Relaxed surfaces of Cu2SiZnS4 (I-4)

Miller indices refer to the conventional cell with roughly a = 5.3 Å, c = 10.4 Å. A slab's termination, or an adsorbate's site, needn't be the most stable one. Unless it was free, the lattice is the bulk crystal's, which may come from another functional.

A (110) slab with CO added as an adsorbate (1 C, 12 Cu, 1 O, 24 S, 6 Si and 6 Zn atoms), relaxed in r2SCAN with the first 28 atoms held:
50
Lattice="7.441 0 0 0 10.3554 0 0 0 25.3015" pbc="T T F"
S 3.875 9.292 5.709
S 0.025 4.144 5.757
Cu 2.571 7.788 6.423
Zn 1.266 2.612 6.55
S 5.753 6.53 7.417
S 5.483 1.301 7.517
Si 3.877 10.23 7.541
Si 7.366 5.206 7.6
S 1.827 6.307 7.734
S 1.975 1.024 7.793
Cu 7.332 0.243 8.143
Cu 3.94 5.511 8.142
S 7.44 3.959 9.392
Cu 5.51 7.585 9.41
S 3.805 9.123 9.418
Cu 1.785 2.546 9.497
Zn 5.609 2.502 9.494
S 3.695 3.853 9.646
Zn 1.933 7.759 9.554
S 7.389 8.983 9.695
S 1.743 1.186 11.366
S 5.702 1.193 11.44
Si 3.726 5.1 11.396
Cu 7.434 5.162 11.399
S 1.977 6.363 11.435
S 5.459 6.371 11.362
Cu 3.728 10.34 11.402
Si 7.436 10.278 11.406
S 3.765 3.806 13.11
Zn 1.791 2.55 13.245
S 0.014 9.052 13.178
S 7.373 3.921 13.331
Zn 5.549 7.637 13.342
Cu 1.927 7.783 13.254
Cu 5.644 2.417 13.389
S 3.743 9.136 13.4
Cu 7.304 0.38 14.664
S 1.75 6.226 14.913
Cu 3.759 4.938 15.144
Si 3.802 0.054 15.176
S 1.934 1.219 15.165
Si 7.336 5.024 15.207
S 5.628 6.32 15.263
S 5.444 1.345 15.376
Cu 2.106 3.209 16.215
Zn 2.414 7.833 16.167
S 0.118 3.936 16.92
C 3.703 4.027 16.855
S 3.69 9.311 17.003
O 4.219 4 17.882

A (110) slab with CO added as an adsorbate (1 C, 12 Cu, 1 O, 24 S, 6 Si and 6 Zn atoms), relaxed in r2SCAN with the first 28 atoms held:
50
Lattice="7.441 0 0 0 10.3554 0 0 0 25.3015" pbc="T T F"
S 3.875 9.292 5.709
S 0.025 4.144 5.757
Cu 2.571 7.788 6.423
Zn 1.266 2.612 6.55
S 5.753 6.53 7.417
S 5.483 1.301 7.517
Si 3.877 10.23 7.541
Si 7.366 5.206 7.6
S 1.827 6.307 7.734
S 1.975 1.024 7.793
Cu 7.332 0.243 8.143
Cu 3.94 5.511 8.142
S 7.44 3.959 9.392
Cu 5.51 7.585 9.41
S 3.805 9.123 9.418
Cu 1.785 2.546 9.497
Zn 5.609 2.502 9.494
S 3.695 3.853 9.646
Zn 1.933 7.759 9.554
S 7.389 8.983 9.695
S 1.743 1.186 11.366
S 5.702 1.193 11.44
Si 3.726 5.1 11.396
Cu 7.434 5.162 11.399
S 1.977 6.363 11.435
S 5.459 6.371 11.362
Cu 3.728 10.34 11.402
Si 7.436 10.278 11.406
S 3.77 3.794 13.097
Zn 1.782 2.568 13.246
S 0.02 9.047 13.176
S 7.359 3.923 13.328
Cu 1.924 7.722 13.316
Zn 5.553 7.667 13.336
Cu 5.643 2.4 13.391
S 3.709 9.137 13.412
Cu 7.23 0.376 14.652
Cu 3.848 5.388 14.67
S 1.763 6.171 15.002
S 1.859 1.239 15.144
Si 3.731 0.07 15.181
Si 7.315 4.985 15.214
S 5.709 6.415 15.304
S 5.382 1.353 15.38
Zn 2.387 7.828 16.202
Cu 1.934 2.838 16.746
S 7.41 3.893 16.932
S 3.617 9.352 17.024
C 3.328 3.042 17.882
O 4.164 3.189 18.633

A (110) slab with CO added as an adsorbate (1 C, 12 Cu, 1 O, 24 S, 6 Si and 6 Zn atoms), relaxed in r2SCAN with the first 28 atoms held:
50
Lattice="7.441 0 0 0 10.3554 0 0 0 25.3015" pbc="T T F"
S 3.875 9.292 5.709
S 0.025 4.144 5.757
Cu 2.571 7.788 6.423
Zn 1.266 2.612 6.55
S 5.753 6.53 7.417
S 5.483 1.301 7.517
Si 3.877 10.23 7.541
Si 7.366 5.206 7.6
S 1.827 6.307 7.734
S 1.975 1.024 7.793
Cu 7.332 0.243 8.143
Cu 3.94 5.511 8.142
S 7.44 3.959 9.392
Cu 5.51 7.585 9.41
S 3.805 9.123 9.418
Cu 1.785 2.546 9.497
Zn 5.609 2.502 9.494
S 3.695 3.853 9.646
Zn 1.933 7.759 9.554
S 7.389 8.983 9.695
S 1.743 1.186 11.366
S 5.702 1.193 11.44
Si 3.726 5.1 11.396
Cu 7.434 5.162 11.399
S 1.977 6.363 11.435
S 5.459 6.371 11.362
Cu 3.728 10.34 11.402
Si 7.436 10.278 11.406
S 3.751 3.831 13.133
S 0.029 9.009 13.147
Zn 1.768 2.599 13.221
Zn 5.54 7.662 13.311
Cu 5.603 2.444 13.372
S 7.342 3.941 13.361
Cu 1.941 7.661 13.357
S 3.71 9.107 13.353
Cu 3.789 5.457 14.675
S 1.972 1.132 15.021
S 1.736 6.233 15.142
Si 7.296 5.068 15.229
Cu 7.405 10.193 15.168
Si 3.848 10.321 15.168
S 5.544 1.205 15.265
S 5.674 6.476 15.282
Zn 1.832 8.246 16.044
Cu 1.185 2.602 16.324
C 7.333 9.302 16.791
S 3.612 9.197 16.918
S 7.25 4.048 17.022
O 6.967 9.155 17.861

A (110) slab (12 Cu, 24 S, 6 Si and 6 Zn atoms), relaxed in HSE06+D4 with the first 28 atoms held:
48
Lattice="7.441 0 0 0 10.3554 0 0 0 25.3015" pbc="T T F"
S 3.875 9.292 5.709
S 0.025 4.144 5.757
Cu 2.571 7.788 6.423
Zn 1.266 2.612 6.55
S 5.753 6.53 7.417
S 5.483 1.301 7.517
Si 3.877 10.23 7.541
Si 7.366 5.206 7.6
S 1.827 6.307 7.734
S 1.975 1.024 7.793
Cu 7.332 0.243 8.143
Cu 3.94 5.511 8.142
S 7.44 3.959 9.392
Cu 5.51 7.585 9.41
S 3.805 9.123 9.418
Cu 1.785 2.546 9.497
Zn 5.609 2.502 9.494
S 3.695 3.853 9.646
Zn 1.933 7.759 9.554
S 7.389 8.983 9.695
S 1.743 1.186 11.366
S 5.702 1.193 11.44
Si 3.726 5.1 11.396
Cu 7.434 5.162 11.399
S 1.977 6.363 11.435
S 5.459 6.371 11.362
Cu 3.728 10.34 11.402
Si 7.436 10.278 11.406
S 3.764 3.808 13.081
S 0.022 9.038 13.134
Zn 1.786 2.59 13.229
Cu 1.936 7.742 13.281
Zn 5.559 7.69 13.288
Cu 5.644 2.418 13.386
S 7.36 3.953 13.386
S 3.734 9.143 13.414
Cu 7.213 0.32 14.668
Cu 3.845 5.401 14.665
S 1.913 1.126 15.035
S 1.74 6.205 14.986
Si 3.797 0.037 15.18
Si 7.291 5.073 15.232
S 5.702 6.496 15.264
S 5.39 1.363 15.387
Zn 2.424 7.799 16.248
Cu 1.194 2.616 16.38
S 3.691 9.334 17.016
S 7.29 4.13 17.053

A (110) slab with CO added as an adsorbate (1 C, 12 Cu, 1 O, 24 S, 6 Si and 6 Zn atoms), relaxed in HSE06+D4 with the first 28 atoms held:
50
Lattice="7.441 0 0 0 10.3554 0 0 0 25.3015" pbc="T T F"
S 3.875 9.292 5.709
S 0.025 4.144 5.757
Cu 2.571 7.788 6.423
Zn 1.266 2.612 6.55
S 5.753 6.53 7.417
S 5.483 1.301 7.517
Si 3.877 10.23 7.541
Si 7.366 5.206 7.6
S 1.827 6.307 7.734
S 1.975 1.024 7.793
Cu 7.332 0.243 8.143
Cu 3.94 5.511 8.142
S 7.44 3.959 9.392
Cu 5.51 7.585 9.41
S 3.805 9.123 9.418
Cu 1.785 2.546 9.497
Zn 5.609 2.502 9.494
S 3.695 3.853 9.646
Zn 1.933 7.759 9.554
S 7.389 8.983 9.695
S 1.743 1.186 11.366
S 5.702 1.193 11.44
Si 3.726 5.1 11.396
Cu 7.434 5.162 11.399
S 1.977 6.363 11.435
S 5.459 6.371 11.362
Cu 3.728 10.34 11.402
Si 7.436 10.278 11.406
S 3.762 3.799 13.074
Zn 1.781 2.576 13.227
S 0.016 9.056 13.156
S 7.363 3.929 13.329
Cu 1.921 7.74 13.282
Zn 5.56 7.675 13.316
Cu 5.635 2.411 13.386
S 3.723 9.14 13.419
Cu 7.22 0.363 14.674
Cu 3.878 5.373 14.673
S 1.766 6.171 14.978
S 1.881 1.233 15.109
Si 3.731 0.079 15.157
Si 7.331 5.003 15.188
S 5.744 6.437 15.287
S 5.362 1.365 15.384
Zn 2.357 7.832 16.202
Cu 1.951 2.865 16.691
S 7.408 3.903 16.894
S 3.61 9.363 16.995
C 3.415 3.092 17.796
O 4.269 3.249 18.509

A (110) slab with CO added as an adsorbate (1 C, 12 Cu, 1 O, 24 S, 6 Si and 6 Zn atoms), relaxed in HSE06+D4 with the first 28 atoms held:
50
Lattice="7.441 0 0 0 10.3554 0 0 0 25.3015" pbc="T T F"
S 3.875 9.292 5.709
S 0.025 4.144 5.757
Cu 2.571 7.788 6.423
Zn 1.266 2.612 6.55
S 5.753 6.53 7.417
S 5.483 1.301 7.517
Si 3.877 10.23 7.541
Si 7.366 5.206 7.6
S 1.827 6.307 7.734
S 1.975 1.024 7.793
Cu 7.332 0.243 8.143
Cu 3.94 5.511 8.142
S 7.44 3.959 9.392
Cu 5.51 7.585 9.41
S 3.805 9.123 9.418
Cu 1.785 2.546 9.497
Zn 5.609 2.502 9.494
S 3.695 3.853 9.646
Zn 1.933 7.759 9.554
S 7.389 8.983 9.695
S 1.743 1.186 11.366
S 5.702 1.193 11.44
Si 3.726 5.1 11.396
Cu 7.434 5.162 11.399
S 1.977 6.363 11.435
S 5.459 6.371 11.362
Cu 3.728 10.34 11.402
Si 7.436 10.278 11.406
S 3.758 3.81 13.085
Zn 1.791 2.559 13.22
Cu 1.928 7.806 13.217
S 0.009 9.063 13.162
S 7.377 3.926 13.332
Zn 5.556 7.644 13.325
Cu 5.636 2.426 13.382
S 3.759 9.144 13.408
Cu 7.295 0.373 14.687
S 1.758 6.219 14.883
S 1.955 1.223 15.13
Cu 3.806 4.956 15.098
Si 3.801 0.067 15.156
Si 7.356 5.038 15.18
S 5.666 6.342 15.25
S 5.424 1.36 15.382
Cu 2.131 3.214 16.19
Zn 2.389 7.833 16.158
S 0.131 3.952 16.889
C 3.763 4.037 16.85
S 3.682 9.32 16.973
O 4.269 4.017 17.866
